Relaxed structures: AuSn with Zn on 5 of 10 Sn sites

The cell and atoms relaxed within their starting symmetry. The learned potential PET-MAD chose the sites of any additives.

The crystal (Au10Sn5Zn5), relaxed in r2SCAN:
20
Lattice="6.8048 -0.0698 -0.5282 -0.0748 7.4587 -0.1001 -0.945 -3.8404 8.0635" pbc="T T T"
Au 3.52 3.666 -0.09
Au 0.244 0.173 0.299
Zn 5.6 2.172 0.259
Zn 2.603 1.376 0.679
Au 1.058 3.592 1.34
Au 4.749 -0.12 1.483
Zn 3.263 5.06 2.139
Zn 0.018 5.858 2.191
Au 5.466 3.657 2.438
Au 2.253 -0.12 2.802
Zn 4.464 1.286 3.648
Sn 1.007 2.279 3.734
Au 3.407 3.522 4.364
Au -0.13 -0.103 4.483
Sn 5.755 -2.528 5.18
Sn 2.33 -1.384 5.322
Au 4.681 -0.071 6.028
Au 1.254 3.717 6.262
Sn 3.62 2.32 6.934
Sn 0.265 1.279 7.107
